Relaxed structures from a DFT study of these cases:
- Sn on Ga's site with added H near the interface of amorphous HfO2 on amorphous InGa3Zn2O8
- Sn on Ga's site near the interface of amorphous HfO2 on amorphous InGa3Zn2O8

They can include metastable forms and reference structures, such as a clean host or a free molecule. Learned potentials proposed many of the starting structures, and made any amorphous part.

A periodic cell (Ga29HHf40In10O160SnZn20, charge +2), relaxed in r2SCAN:
261
Lattice="11 0 0 0 11 0 0 0 25.96" pbc="T T T"
O 6.328 8.374 0.001
Ga 0.889 4.843 0.2
O 0.649 1.317 0.346
Ga 1.835 9.335 0.532
O 4.541 5.728 0.726
O 4.294 10.97 0.659
O 0.581 8.013 0.814
O 3.471 8.439 0.907
Zn 4.783 1.873 0.97
O 10.289 5.815 0.956
In 9.756 2.42 1.072
O 7.707 9.945 1.335
Zn 7.295 0.834 1.722
O 1.849 5.482 1.699
O 7.199 5.84 1.708
Zn 7.097 7.944 1.779
In 9.798 9.797 1.828
O 1.046 10.34 1.917
Ga 1.416 1.268 2.099
O 6.23 2.588 2.138
Zn 5.728 4.548 2.063
Ga 4.513 9.742 2.084
O 3.169 1.999 2.16
Ga 0.523 6.754 2.281
O 9.054 7.76 2.323
O 0.607 3.006 2.37
In 3.483 6.733 2.447
O 9.358 0.841 2.458
O 8.915 3.69 2.544
Ga 8.916 5.573 2.513
Zn 2.644 3.807 2.695
O 5.242 8.039 2.852
O 5.78 0.019 2.98
O 1.723 7.831 3.176
O 4.262 4.85 3.37
O 3.358 10.134 3.473
Zn 7.567 2.837 3.604
O 10.601 5.77 3.567
Zn 4.075 0.983 3.667
Ga 1.521 9.645 3.71
Ga 0.18 4.038 3.875
O 1.177 0.715 4.041
O 10.314 9.604 4.001
O 8.181 6.004 4.283
In 10.082 0.77 4.476
In 9.059 7.905 4.47
Ga 6.743 10.587 4.462
O 1.911 4.223 4.577
Ga 5.459 7.813 4.697
O 7.099 8.824 4.703
O 8.015 0.91 4.927
O 3.485 6.839 4.856
O 10.252 2.917 5.008
O 6.651 3.48 5.122
O 3.701 1.926 5.242
Ga 3.494 4.987 5.154
Ga 7.224 5.134 5.535
O 1.643 9.318 5.591
O 5.875 6.351 5.7
O 5.866 0.167 5.984
In 1.923 1.184 5.97
Zn 5.089 2.823 6.141
Ga 2.752 7.981 6.064
O 4.569 8.623 6.352
O 10.789 0.292 6.526
O 9.71 7.859 6.455
Zn 10.979 9.297 6.58
Ga 7.438 1.058 6.739
Ga 10.467 3.307 6.778
O 4.085 4.434 6.85
Ga 4.737 10.311 7.114
O 1.094 2.59 7.291
O 10.5 5.064 7.252
O 7.896 5.159 7.291
Zn 5.637 7.155 7.39
O 3.045 10.995 7.403
O 9.083 2.259 7.541
O 6.296 2.256 7.584
Ga 9.119 6.545 7.588
O 2.036 7.331 7.642
O 8.267 10.691 7.775
Zn 0.959 5.762 8.132
Ga 9.889 0.561 8.164
O 7.334 7.586 8.276
In 7.709 3.534 8.642
O 0.389 9.786 8.597
O 5.732 10.343 8.669
Ga 4.243 4.556 8.755
O 4.543 6.533 8.875
Ga 7.41 9.363 8.863
Ga 2.192 10.248 8.86
Zn 1.861 2.45 8.972
Zn 5.475 1.417 9.202
O 3.813 2.773 9.245
O 10.2 6.839 9.165
Ga 2.848 7.291 9.347
O 2.336 5.356 9.53
O 3.471 9.074 9.511
O 6.037 4.528 9.649
Ga 10.671 8.637 9.875
O 2.079 0.655 10.011
O 9.863 0.909 9.99
O 7.185 1.97 10.047
O 8.909 9.201 10.095
In 6.308 6.579 10.181
O 8.883 4.104 10.46
O 1.336 7.86 10.508
O 0.931 2.949 10.619
Ga 9.592 5.818 10.641
O 6.38 8.766 10.588
Ga 4.801 9.803 10.68
O 4.961 0.618 10.934
Ga 8.284 0.858 10.994
Zn 0.5 0.599 11.059
Ga 1.706 4.517 11.178
O 8.147 6.75 11.184
In 3.396 1.883 11.302
Zn 7.103 3.443 11.445
O 0.103 5.398 11.614
Ga 7.974 8.637 11.707
O 3.393 3.96 11.75
O 4.945 6.615 11.831
O 0.03 9.719 11.779
In 10.111 3.128 12.067
H 3.376 6.863 12.206
O 7.967 10.523 12.239
O 4.202 9.261 12.367
O 8.161 2.034 12.504
Sn 1.219 8.271 12.494
Ga 4.626 4.99 12.577
O 10.822 1.261 12.742
O 2.561 6.681 12.772
O 6.156 4.079 12.916
O 2.67 0.962 12.998
Zn 5.587 8.07 13.142
Zn 9.874 10.555 13.172
O 1.096 3.704 13.251
O 10.659 7.377 13.276
O 7.494 8.066 13.396
O 9.459 4.387 13.666
Hf 0.139 5.508 13.819
Zn 3.483 10.311 13.759
Hf 7.234 0.918 14.137
Hf 1.321 1.898 14.176
O 2.039 8.733 14.283
O 4.346 5.304 14.444
O 5.47 2.061 14.668
Zn 8.34 6.877 14.659
O 8.779 10.752 14.76
Hf 3.243 7.032 14.901
Hf 5.824 4.055 15.028
O 4.946 8.064 14.982
O 0.554 0.109 15.187
O 1.62 5.773 15.227
O 10.675 2.48 15.31
O 6.015 10.674 15.287
O 8.084 2.215 15.386
O 7.389 5.199 15.462
O 2.671 2.436 15.614
O 10.059 5.892 15.583
O 3.26 10.624 15.635
Hf 9.229 3.973 15.785
Hf 9.79 0.869 16.09
Hf 4.541 1.045 16.19
O 7.853 7.794 16.305
Hf 1.402 9.612 16.297
Hf 6.17 8.951 16.505
O 2.624 7.73 16.694
O 10.955 8.097 16.701
O 5.463 3.972 16.973
Hf 0.704 6.226 17.034
O 0.076 4.085 17.068
Hf 1.931 3.115 17.356
O 5.42 7.253 17.534
O 10.344 10.405 17.452
O 5.966 1.251 17.616
O 8.483 4.358 17.617
Hf 6.899 5.768 17.755
Hf 9.173 8.528 17.762
O 7.609 9.858 17.819
O 9.474 1.857 17.862
O 3.563 1.974 17.972
O 2.273 5.009 17.992
O 5.016 9.77 18.02
O 2.24 10.104 17.975
O 1.046 1.735 18.491
Hf 3.662 8.177 18.496
O 8.247 6.921 18.732
Hf 5.38 2.926 18.803
Hf 10.05 3.685 18.885
O 10.757 5.825 18.856
O 1.658 7.624 19.069
Hf 10.14 0.451 19.232
Hf 6.473 0.016 19.255
O 6.087 4.89 19.338
Hf 2.745 0.523 19.392
O 10.142 8.523 19.556
O 3.842 6.556 19.721
O 6.997 2.161 19.792
Hf 1.791 5.725 19.94
O 4.706 0.979 20.027
O 8.431 10.85 20.131
O 0.793 3.917 20.196
O 8.856 4.564 20.213
O 3.3 9.513 20.158
O 0.817 10.857 20.221
O 9.91 2.131 20.428
O 4.278 3.487 20.425
Hf 9.482 6.529 20.452
Hf 0.966 8.84 20.599
O 6.203 9.793 20.952
O 2.413 1.691 21.119
Hf 4.767 5.37 21.174
Hf 7.678 3.286 21.326
O 0.416 6.812 21.281
O 8.109 7.721 21.34
Hf 0.594 2.349 21.525
O 2.67 5.595 21.747
Hf 8.157 9.665 21.831
O 6.666 4.925 21.947
Hf 4.423 9.076 21.894
Hf 4.269 2.05 22.011
O 5.344 7.208 22.032
O 10.327 9.502 21.962
O 2.321 8.443 22.172
O 9.153 5.69 22.433
O 6.282 2.16 22.502
O 4.259 10.997 22.529
O 4.281 4.001 22.895
Hf 7.272 6.69 22.945
O 8.754 2.824 22.961
O 0.504 3.529 23.103
Hf 1.658 6.765 23.1
O 0.47 0.964 23.201
O 7.258 8.717 23.507
O 8.718 10.782 23.517
Hf 10.719 10.18 23.782
Hf 9.666 4.42 23.904
O 3.197 1.74 24.025
O 0.339 8.207 23.971
O 4.316 8.942 24.025
Hf 7.139 2.19 24.419
O 3.137 6.366 24.404
O 0.34 5.798 24.527
O 5.83 5.961 24.46
Hf 1.291 2.204 24.649
Hf 3.941 10.879 24.561
O 6.09 0.312 24.691
O 8.531 6.51 24.709
Hf 4.171 4.479 24.792
O 1.927 10.282 24.932
O 8.056 3.907 25.093
Hf 7.525 9.969 25.166
O 5.45 2.996 25.401
Hf 10.213 7.361 25.408
Hf 4.669 7.457 25.352
O 10.701 3.492 25.517
O 2.354 3.835 25.473
O 9.636 9.414 25.534
Zn 7.218 5.474 25.808
O 8.23 1.25 25.892

A periodic cell (Ga29HHf40In10O160SnZn20, charge +2), relaxed in r2SCAN:
261
Lattice="11 0 0 0 11 0 0 0 25.96" pbc="T T T"
O 6.288 8.386 0.001
Ga 0.857 4.845 0.207
O 0.601 1.316 0.361
Ga 1.803 9.346 0.547
O 4.51 5.73 0.731
O 4.277 10.973 0.659
O 0.518 8.052 0.836
O 3.437 8.444 0.912
Zn 4.758 1.878 0.963
O 10.263 5.831 0.963
In 9.713 2.426 1.071
O 7.687 9.948 1.329
Zn 7.269 0.836 1.721
O 1.817 5.502 1.702
O 7.168 5.847 1.706
Zn 7.066 7.954 1.773
In 9.775 9.799 1.829
O 1.025 10.357 1.939
Ga 1.384 1.284 2.101
O 3.138 2.006 2.147
O 6.203 2.599 2.141
Zn 5.695 4.555 2.055
Ga 4.487 9.752 2.087
Ga 0.497 6.776 2.287
O 9.016 7.77 2.338
O 0.581 3.027 2.365
O 9.327 0.849 2.462
Ga 8.886 5.598 2.515
In 3.459 6.739 2.45
O 8.899 3.711 2.552
Zn 2.607 3.813 2.684
O 5.218 8.053 2.851
O 5.763 0.032 2.977
O 1.702 7.855 3.178
O 4.225 4.835 3.362
O 3.345 10.164 3.487
Zn 7.533 2.872 3.604
O 10.575 5.794 3.575
Zn 4.074 1.016 3.656
Ga 1.512 9.673 3.722
Ga 0.131 4.055 3.863
O 10.271 9.628 4.022
O 1.152 0.756 4.051
O 8.148 6.018 4.288
In 10.05 0.785 4.481
In 9.013 7.924 4.481
Ga 6.713 10.615 4.471
O 1.863 4.197 4.593
Ga 5.431 7.835 4.698
O 7.062 8.853 4.718
O 3.469 6.823 4.819
O 7.987 0.929 4.942
O 10.206 2.937 5.005
O 6.649 3.504 5.145
Ga 3.457 4.971 5.141
O 3.712 2.044 5.183
Ga 7.198 5.166 5.558
O 1.592 9.308 5.587
O 5.86 6.393 5.724
In 1.904 1.399 5.916
O 5.821 0.21 5.98
Ga 2.697 7.959 6.005
Zn 5.08 2.881 6.167
O 4.504 8.645 6.317
O 10.762 0.358 6.543
O 9.65 7.897 6.467
Zn 10.912 9.35 6.529
Ga 7.402 1.097 6.744
Ga 10.367 3.347 6.773
O 4.048 4.486 6.859
Ga 4.647 10.345 7.059
O 2.98 0.113 7.306
O 1.04 2.724 7.283
O 10.441 5.104 7.25
O 7.864 5.183 7.313
Zn 5.584 7.2 7.405
O 1.984 7.248 7.546
O 6.268 2.284 7.607
O 9.028 2.29 7.574
Ga 9.087 6.573 7.605
O 8.223 10.734 7.795
Zn 0.987 5.649 8.066
Ga 9.855 0.585 8.183
O 7.301 7.62 8.284
O 0.284 9.807 8.579
O 5.67 10.327 8.614
In 7.651 3.576 8.69
Ga 2.079 10.345 8.721
Ga 4.193 4.597 8.778
O 4.509 6.618 8.924
Ga 7.38 9.393 8.85
Zn 1.772 2.55 8.974
Zn 5.424 1.49 9.206
O 3.76 2.789 9.178
O 10.112 6.87 9.203
Ga 2.774 7.327 9.242
O 3.361 9.13 9.261
O 2.327 5.371 9.5
O 5.974 4.599 9.627
O 1.946 0.699 9.928
Ga 10.615 8.63 9.864
O 9.839 0.973 10.02
O 7.112 2.029 10.118
O 8.876 9.308 10.127
In 6.299 6.626 10.19
O 1.302 7.817 10.419
Ga 4.734 9.825 10.394
O 8.854 4.138 10.477
O 6.32 8.818 10.57
O 1.071 3.046 10.708
Ga 9.534 5.853 10.694
O 4.809 0.585 10.826
Ga 8.254 0.907 11.023
Zn 0.443 0.48 11.062
In 3.297 1.924 11.213
O 8.105 6.833 11.216
Ga 1.795 4.689 11.277
Zn 7.169 3.464 11.556
O 3.512 4.013 11.62
O 0.039 5.364 11.656
Ga 7.915 8.802 11.703
O 0.092 9.634 11.817
In 10.228 3.119 12.016
O 5.141 6.734 12.023
O 3.781 9.09 11.998
H 4.215 8.203 12.097
O 7.683 10.652 12.244
Sn 1.33 8.116 12.408
O 8.317 2.089 12.507
Ga 4.612 5.065 12.554
O 10.993 1.282 12.777
O 2.273 6.341 12.828
O 6.178 4.186 12.939
O 2.863 0.861 12.952
O 1.328 3.686 13.281
O 10.736 7.394 13.413
O 7.844 8.223 13.436
Zn 6.192 7.407 13.536
Zn 10.385 10.469 13.46
Zn 3.562 10.158 13.67
O 9.742 4.21 13.776
Hf 0.334 5.461 13.86
Hf 7.434 0.804 14.113
Hf 1.572 1.889 14.102
O 2.177 8.632 14.178
O 4.333 5.245 14.427
O 5.743 2.022 14.685
Zn 9.146 7.493 14.672
Hf 3.244 6.922 14.828
O 8.975 10.692 14.753
O 5.001 7.977 14.889
Hf 5.802 4.007 15.042
O 0.623 10.869 15.024
O 8.471 2.153 15.338
O 6.145 10.612 15.251
O 1.711 5.642 15.377
O 3.017 2.407 15.486
O 7.378 5.091 15.52
O 3.387 10.535 15.547
O 10.138 5.942 15.58
O 0.362 2.28 15.701
Hf 9.173 4.086 15.803
Hf 9.973 0.885 16.121
Hf 4.611 1.017 16.123
O 7.979 7.901 16.178
Hf 1.553 9.5 16.213
Hf 6.212 8.913 16.486
O 2.726 7.706 16.638
O 0.001 8.108 16.667
O 5.445 3.947 17.005
Hf 1.839 3.023 17.144
O 10.975 4.145 17.071
Hf 0.71 6.205 17.102
O 5.481 7.196 17.494
O 10.25 10.398 17.48
O 5.955 1.212 17.608
O 8.453 4.302 17.681
Hf 6.87 5.659 17.806
Hf 9.171 8.525 17.767
O 9.513 1.84 17.881
O 3.515 1.92 17.889
O 7.559 9.771 17.881
O 2.218 10.135 17.901
O 2.204 4.857 18.013
O 5.009 9.706 17.994
O 1.053 1.797 18.514
Hf 3.701 8.106 18.481
O 8.245 6.885 18.685
Hf 5.296 2.867 18.803
Hf 10.059 3.663 18.909
O 10.752 5.798 18.898
O 1.664 7.545 18.993
Hf 10.088 0.427 19.26
Hf 2.691 0.544 19.337
Hf 6.428 10.973 19.252
O 6.078 4.806 19.397
O 10.151 8.477 19.552
O 3.853 6.483 19.684
O 6.936 2.115 19.789
Hf 1.787 5.649 19.939
O 4.644 0.957 19.993
O 3.26 9.446 20.113
O 8.383 10.822 20.132
O 8.844 4.543 20.241
O 0.797 10.813 20.17
O 0.728 3.923 20.303
O 4.212 3.461 20.433
O 9.877 2.098 20.452
Hf 9.469 6.514 20.458
Hf 0.983 8.8 20.549
O 6.158 9.777 20.955
O 2.365 1.654 21.125
Hf 4.749 5.338 21.195
Hf 7.626 3.266 21.299
O 0.417 6.804 21.269
O 8.07 7.705 21.32
Hf 0.557 2.323 21.551
O 2.665 5.601 21.75
Hf 8.123 9.645 21.828
Hf 4.38 9.062 21.882
O 10.298 9.495 21.942
Hf 4.214 2.031 22.013
O 6.646 4.909 21.975
O 5.309 7.196 22.02
O 2.291 8.443 22.167
O 6.234 2.147 22.496
O 9.147 5.717 22.452
O 4.214 10.981 22.52
O 8.711 2.827 22.944
O 4.247 3.985 22.904
Hf 7.247 6.686 22.946
O 0.478 3.508 23.134
Hf 1.628 6.764 23.094
O 0.438 0.951 23.224
O 7.227 8.707 23.503
O 8.684 10.774 23.505
Hf 10.681 10.165 23.764
Hf 9.643 4.406 23.894
O 3.166 1.731 24.027
O 0.319 8.203 23.972
O 4.283 8.932 24.018
Hf 7.103 2.193 24.405
O 3.104 6.361 24.407
O 0.314 5.796 24.531
O 5.796 5.963 24.463
Hf 3.914 10.869 24.558
O 6.061 0.311 24.68
Hf 1.262 2.195 24.668
O 8.493 6.526 24.722
Hf 4.136 4.48 24.796
O 1.907 10.287 24.948
O 8.03 3.907 25.085
Hf 7.496 9.968 25.16
O 5.422 3.001 25.401
Hf 10.184 7.358 25.404
Hf 4.636 7.457 25.353
O 10.668 3.498 25.528
O 2.325 3.828 25.492
O 9.6 9.411 25.519
Zn 7.191 5.471 25.806
O 8.193 1.256 25.887

A periodic cell (Ga29HHf40In10O160SnZn20, charge +2), relaxed in r2SCAN:
261
Lattice="11 0 0 0 11 0 0 0 25.96" pbc="T T T"
O 6.307 8.348 0.011
Ga 0.9 4.793 0.205
O 0.664 1.291 0.377
Ga 1.839 9.332 0.558
O 4.561 5.689 0.743
O 4.301 10.957 0.666
O 0.479 8.107 0.888
O 3.472 8.416 0.901
Zn 4.824 1.85 0.985
O 10.318 5.805 0.959
In 9.787 2.41 1.091
O 7.749 9.923 1.303
Zn 7.335 0.811 1.686
O 1.869 5.499 1.673
O 7.225 5.82 1.715
Zn 7.114 7.939 1.773
In 9.844 9.77 1.805
O 1.129 10.36 1.964
Ga 1.462 1.274 2.109
O 6.272 2.608 2.141
Zn 5.739 4.545 2.065
Ga 4.532 9.741 2.082
O 3.21 2.008 2.165
O 0.66 3.029 2.347
Ga 0.562 6.772 2.279
O 9.042 7.753 2.35
In 3.512 6.736 2.441
O 9.397 0.828 2.453
Ga 8.942 5.62 2.536
O 9.008 3.721 2.589
Zn 2.674 3.813 2.705
O 5.266 8.051 2.847
O 5.815 0.035 2.934
O 1.781 7.845 3.156
O 4.268 4.883 3.387
O 3.425 10.135 3.52
Zn 7.611 2.855 3.587
O 10.643 5.811 3.57
Zn 4.109 0.991 3.679
Ga 1.581 9.652 3.739
Ga 0.173 4.062 3.825
O 10.335 9.638 3.989
O 1.215 0.766 4.066
O 8.243 6.057 4.316
Ga 6.765 10.643 4.432
In 10.115 0.791 4.474
In 9.073 7.976 4.492
O 1.904 4.232 4.587
Ga 5.45 7.88 4.697
O 7.103 8.889 4.727
O 8.022 1.006 4.858
O 3.493 6.885 4.902
O 10.326 2.968 5.039
O 6.726 3.548 5.116
Ga 3.468 5.038 5.148
O 3.726 2.058 5.173
Ga 7.256 5.211 5.548
O 1.645 9.3 5.6
O 5.899 6.421 5.691
O 5.823 0.296 5.895
In 1.923 1.438 5.943
Zn 5.118 2.937 6.065
Ga 2.774 8.01 6.135
O 4.587 8.713 6.349
O 10.839 0.382 6.545
O 9.728 7.988 6.479
Ga 7.374 1.228 6.635
Zn 0.036 9.387 6.642
Ga 10.515 3.508 6.776
O 4.102 4.501 6.834
Ga 4.676 10.444 7.037
O 2.999 0.155 7.331
O 1.109 2.763 7.337
O 7.907 5.301 7.314
O 10.497 5.232 7.378
Zn 5.686 7.258 7.366
O 6.308 2.426 7.549
O 9.11 2.456 7.493
Ga 9.115 6.709 7.627
O 8.242 10.866 7.61
O 2.087 7.41 7.735
Ga 9.827 0.77 8.057
O 7.365 7.746 8.22
Zn 0.946 5.917 8.296
In 7.79 3.667 8.649
O 5.727 10.56 8.561
Ga 4.405 4.634 8.693
Ga 7.325 9.554 8.687
O 0.46 9.78 8.666
O 4.596 6.578 8.84
Ga 2.202 10.419 8.84
Zn 1.93 2.783 9.012
Zn 5.492 1.571 9.149
O 3.871 2.947 9.276
O 10.195 7.094 9.264
O 3.562 9.245 9.298
Ga 2.978 7.383 9.412
O 6.122 4.631 9.637
O 2.241 5.587 9.715
O 9.876 0.989 9.889
Ga 10.377 8.924 9.867
O 2.136 0.866 9.967
O 7.232 2.08 9.98
O 8.674 9.569 9.988
In 6.3 6.676 10.209
O 8.888 4.268 10.55
O 6.264 8.854 10.475
O 0.797 3.235 10.576
Ga 4.781 9.962 10.586
Ga 9.562 5.98 10.718
O 5.023 0.752 10.892
Ga 8.306 0.946 10.924
Zn 0.532 1.166 10.89
O 2.188 8.139 11.031
O 8.14 6.997 11.148
In 3.481 1.98 11.379
Zn 7.024 3.488 11.426
Ga 1.626 4.725 11.383
H 2.978 8.607 11.502
Ga 7.795 8.844 11.618
O 0.096 5.896 11.726
O 10.703 9.23 11.705
O 3.294 4.001 11.829
O 4.926 6.693 11.797
In 9.956 3.189 12.24
O 4.115 9.378 12.242
O 7.881 10.667 12.191
O 8.13 2.11 12.46
O 10.772 1.186 12.623
Ga 4.517 5.122 12.56
Sn 0.932 7.896 12.598
O 6.016 4.102 12.847
O 2.597 0.991 12.954
Zn 9.881 10.513 13.047
O 2.078 6.288 13.122
Zn 5.416 8.113 13.113
O 0.901 3.674 13.199
O 7.321 8.311 13.315
Zn 3.3 10.27 13.731
O 9.378 4.483 13.772
O 10.422 7.368 13.804
Hf 7.188 0.764 14.073
Hf 0.173 5.447 14.088
Hf 1.239 1.826 14.19
O 1.959 8.672 14.205
O 5.429 1.899 14.408
O 4.302 5.275 14.442
Zn 8.626 7.532 14.477
O 8.806 10.599 14.664
Hf 5.681 3.886 14.937
Hf 3.131 6.915 14.881
O 4.819 8.036 14.943
O 0.517 0.071 15.153
O 10.531 2.425 15.214
O 6.014 10.601 15.289
O 8.014 2.03 15.373
O 1.675 5.532 15.496
O 2.524 2.392 15.599
O 3.211 10.631 15.621
O 7.193 4.895 15.687
Hf 9.113 3.887 15.824
O 10.139 5.683 15.845
Hf 9.718 0.782 16.037
Hf 4.558 1.07 16.133
O 7.867 7.684 16.223
Hf 1.391 9.549 16.286
Hf 6.12 8.847 16.466
O 4.968 3.279 16.683
O 2.599 7.675 16.69
O 10.964 8.004 16.715
O 0.134 3.859 17.174
Hf 0.734 6.146 17.186
Hf 1.964 3.024 17.421
O 10.33 10.316 17.401
O 5.421 7.124 17.468
O 5.948 1.061 17.604
O 8.539 4.272 17.699
Hf 7.003 5.743 17.674
Hf 9.191 8.449 17.745
O 9.454 1.742 17.836
O 7.591 9.733 17.764
O 3.483 1.704 17.982
O 5.016 9.589 18.042
O 2.171 9.97 18.003
O 2.315 4.881 18.131
Hf 3.665 8.031 18.487
O 1.014 1.637 18.592
Hf 5.322 2.74 18.744
O 8.288 6.854 18.719
Hf 10.071 3.548 18.915
O 10.767 5.674 18.942
O 6.042 4.663 18.988
O 1.65 7.456 19.071
Hf 10.163 0.354 19.192
Hf 6.473 10.874 19.23
Hf 2.728 0.382 19.412
O 10.166 8.429 19.533
O 6.979 2.031 19.758
O 3.87 6.452 19.759
O 4.705 0.871 20.029
Hf 1.782 5.583 20.018
O 8.439 10.714 20.08
O 3.29 9.379 20.153
O 0.783 3.801 20.295
O 8.872 4.467 20.272
O 0.794 10.752 20.279
O 9.875 1.998 20.436
O 4.312 3.398 20.421
Hf 9.483 6.422 20.486
Hf 0.97 8.729 20.585
O 6.193 9.682 20.934
O 2.426 1.578 21.138
Hf 4.73 5.275 21.22
Hf 7.663 3.153 21.281
O 0.41 6.726 21.325
O 8.088 7.624 21.322
Hf 0.586 2.179 21.52
O 6.669 4.857 21.833
O 2.676 5.511 21.813
Hf 8.149 9.572 21.802
Hf 4.425 8.989 21.895
Hf 4.278 1.957 21.999
O 10.31 9.361 21.971
O 5.321 7.116 22.062
O 2.318 8.372 22.179
O 6.284 2.086 22.506
O 9.143 5.654 22.5
O 4.284 10.915 22.533
O 8.761 2.723 22.929
O 4.298 3.922 22.908
Hf 7.252 6.622 22.949
O 0.523 3.398 23.099
Hf 1.663 6.719 23.136
O 0.471 0.868 23.228
O 7.191 8.662 23.462
O 8.702 10.704 23.478
Hf 9.722 4.289 23.841
Hf 10.7 10.095 23.764
O 3.22 1.675 24.022
O 0.4 8.163 24.031
O 4.298 8.876 24.032
Hf 7.154 2.156 24.413
O 3.134 6.298 24.441
O 0.325 5.735 24.519
O 5.829 5.895 24.463
Hf 3.962 10.821 24.567
O 6.119 0.269 24.712
Hf 1.317 2.122 24.659
Hf 4.18 4.418 24.799
O 8.468 6.641 24.754
O 8.061 3.925 24.999
O 1.952 10.271 24.959
Hf 7.527 9.884 25.129
O 5.473 2.956 25.409
Hf 10.21 7.304 25.413
Hf 4.669 7.402 25.356
O 10.712 3.451 25.516
O 2.361 3.772 25.482
O 9.627 9.381 25.495
Zn 7.261 5.46 25.81
O 8.266 1.288 25.897
